Relaxed structures: Pm-3m HoHg(110) on P4/nmm Ba2OTe(001)

4 cells of HoHg(110) on 3 of Ba2OTe(001), with [001] along [110]; the film is strained by +3.3% and −2.6% in the plane and +0.5% along its normal. The learned potential PET-MAD placed the film on the substrate, for up to three pairs of terminations. DFT then relaxed up to 6 Å on each side of the interface, with the rest of the substrate held and the rest of the film rigid, and the same atoms of each slab alone.

The interface (24 Ba, 20 Hg, 20 Ho, 12 O and 12 Te atoms), relaxed in r2SCAN+rVV10:
88
Lattice="5.0417 5.0417 0 -10.0835 5.0417 0 0 0 43.2" pbc="T T F"
Ba -5.038 2.524 6.5
Ba 0.003 2.524 6.5
Ba -5.038 7.565 6.5
Te -7.561 5.045 6.822
Te -2.519 5.045 6.822
Te 2.523 5.045 6.822
O -5.037 2.526 8.88
O 0.005 2.526 8.88
O -5.037 7.567 8.88
Ba -2.528 2.521 9.782
Ba 2.514 2.521 9.782
Ba -5.048 5.042 9.786
Ba -0.006 5.042 9.786
Ba 5.036 5.042 9.786
Ba -2.528 7.563 9.782
O -7.563 5.042 10.663
O -2.521 5.042 10.663
O 2.521 5.042 10.663
Te -5.042 2.521 12.748
Te 0 2.521 12.748
Te -5.042 7.563 12.748
Ba -7.563 5.042 13.101
Ba -2.521 5.042 13.101
Ba 2.521 5.042 13.101
Ba -5.042 2.521 16.416
Ba 0 2.521 16.416
Ba -5.042 7.563 16.416
Te -7.563 5.042 16.77
Te -2.521 5.042 16.77
Te 2.521 5.042 16.77
O -5.042 2.521 18.855
O 0 2.521 18.855
O -5.042 7.563 18.855
Ba -2.523 2.513 19.72
Ba 0.005 5.044 19.72
Ba 5.035 5.034 19.722
Ba -7.562 7.561 19.72
Ba -5.039 5.042 19.772
Ba -2.52 7.562 19.771
O -2.469 4.986 20.588
O -7.613 5.087 20.592
O 2.522 5.035 20.696
Te -0.003 2.514 22.634
Te -5.179 2.653 22.773
Te -4.902 7.416 22.785
Ba -2.445 4.959 23.04
Ba -7.641 5.115 23.044
Ba 2.521 5.032 23.088
Ho 0.004 2.505 25.72
Ho -5.965 3.428 25.921
Ho -4.068 6.575 25.98
Hg -2.984 3.117 26.206
Hg -0.614 5.49 26.212
Hg -7.07 6.988 26.187
Hg -4.469 9.579 26.188
Ho 2.51 5.04 26.569
Hg -2.505 7.545 28.546
Hg -5.037 5.012 28.553
Hg -1.075 1.393 28.681
Hg 1.107 3.591 28.683
Ho -1.92 4.42 28.715
Ho -8.14 5.612 28.667
Ho 0.627 6.923 28.779
Ho -5.662 8.169 28.783
Ho -0.002 2.509 31.284
Hg -3.153 3.139 31.284
Ho -6.304 3.769 31.284
Ho 2.519 5.029 31.284
Hg -0.632 5.66 31.284
Ho -3.783 6.29 31.284
Hg -6.934 6.92 31.284
Hg -4.414 9.441 31.284
Hg -1.262 1.246 33.934
Hg 1.259 3.767 33.934
Ho -1.886 4.4 33.933
Hg -5.043 5.027 33.934
Ho -8.188 5.66 33.933
Ho 0.635 6.921 33.933
Hg -2.522 7.548 33.934
Ho -5.668 8.181 33.933
Ho 0.003 2.499 36.542
Ho -6.3 3.76 36.542
Ho 2.523 5.02 36.542
Ho -3.779 6.281 36.542
Hg -3.15 3.13 36.602
Hg -0.629 5.651 36.602
Hg -6.931 6.911 36.602
Hg -4.41 9.432 36.602

The strained slab of Pm-3m HoHg(110) alone (20 Hg and 20 Ho atoms), relaxed in r2SCAN+rVV10:
40
Lattice="5.0417 5.0417 0 -10.0835 5.0417 0 0 0 24" pbc="T T F"
Ho 0.008 2.494 6.872
Hg -3.143 3.124 6.913
Ho -6.293 3.755 6.872
Ho 2.529 5.015 6.872
Hg -0.621 5.645 6.913
Ho -3.772 6.275 6.872
Hg -6.923 6.906 6.913
Hg -4.403 9.425 6.913
Hg -1.253 1.237 9.393
Hg 1.267 3.757 9.393
Ho -1.885 4.387 9.447
Hg -5.036 5.017 9.393
Ho -8.187 5.647 9.445
Ho 0.636 6.907 9.447
Hg -2.515 7.539 9.393
Ho -5.666 8.168 9.447
Ho 0.005 2.498 12.004
Hg -3.146 3.128 12.004
Ho -6.298 3.758 12.004
Ho 2.525 5.018 12.004
Hg -0.626 5.649 12.004
Ho -3.777 6.279 12.004
Hg -6.928 6.909 12.004
Hg -4.407 9.43 12.004
Hg -1.255 1.235 14.654
Hg 1.266 3.756 14.654
Ho -1.88 4.389 14.653
Hg -5.036 5.016 14.654
Ho -8.182 5.649 14.653
Ho 0.641 6.91 14.653
Hg -2.515 7.537 14.654
Ho -5.661 8.17 14.653
Ho 0.009 2.489 17.262
Hg -3.143 3.119 17.322
Ho -6.293 3.749 17.262
Ho 2.53 5.009 17.262
Hg -0.622 5.64 17.322
Ho -3.772 6.27 17.262
Hg -6.924 6.901 17.322
Hg -4.403 9.421 17.322
